Relaxed structures: Fm-3m RbI(100) on I41/a CaWO4(001)

1 cell of RbI(100) on 1 of CaWO4(001), with [01-1] along [100]; the film is strained by +0.9% and +0.9% in the plane and +0.1% along its normal. The learned potential PET-MAD placed the film on the substrate, for up to three pairs of terminations. DFT then relaxed up to 6 Å on each side of the interface, with the rest of the substrate held and the rest of the film rigid, and the same atoms of each slab alone.

The interface (7 Ca, 5 I, 28 O, 5 Rb and 7 W atoms), relaxed in r2SCAN+rVV10:
52
Lattice="5.2217 0 0 0 5.2217 0 0 0 50.4" pbc="T T F"
O 4.329 1.166 7.2
O 0.888 4.069 7.2
W 5.217 0.004 8.185
Ca 2.607 2.612 8.209
O 1.287 0.911 9.087
O 3.929 4.314 9.084
O 3.968 1.751 9.998
O 1.252 3.473 10.001
Ca 2.609 0.001 10.939
W 5.221 2.611 10.947
O 0.816 1.363 11.926
O 4.404 3.86 11.927
O 3.429 1.351 12.812
O 1.793 3.87 12.812
Ca 0 0 13.79
W 2.611 2.611 13.79
O 1.351 1.793 14.767
O 3.87 3.429 14.767
O 3.87 0.818 15.626
O 1.351 4.404 15.626
W 2.611 0 16.604
Ca 0 2.611 16.604
O 1.793 1.26 17.582
O 3.429 3.962 17.582
O 4.404 1.26 18.441
O 0.818 3.962 18.441
W 0 0 19.419
Ca 2.611 2.611 19.419
O 1.26 0.818 20.397
O 3.962 4.404 20.397
O 3.999 1.782 21.268
O 1.221 3.439 21.267
Ca 2.609 5.221 22.232
W 5.221 2.611 22.27
O 0.909 1.39 23.229
O 4.305 3.827 23.228
O 3.552 1.289 24.042
O 1.659 3.925 24.036
W 2.604 2.608 24.868
Ca 5.217 5.218 25.074
O 1.488 1.772 25.941
O 3.718 3.447 25.94
Rb 2.618 2.597 28.549
I 0.008 5.207 28.495
I 2.63 2.579 32.194
Rb 0.019 5.19 32.166
Rb 2.635 2.575 35.827
I 0.024 5.186 35.827
I 2.629 2.577 39.486
Rb 0.035 5.196 39.493
Rb 2.636 2.58 43.132
I 0.023 5.19 43.158

The strained slab of Fm-3m RbI(100) alone (5 I and 5 Rb atoms), relaxed in r2SCAN+rVV10:
10
Lattice="5.2217 0 0 0 5.2217 0 0 0 28" pbc="T T F"
I 0.041 0.028 6.665
Rb 2.658 2.629 6.719
Rb 0.069 5.189 10.334
I 2.679 2.59 10.354
Rb 2.639 2.571 14.004
I 0.028 5.182 14.004
I 2.633 2.573 17.663
Rb 0.039 5.192 17.67
Rb 2.64 2.576 21.308
I 0.027 5.186 21.335
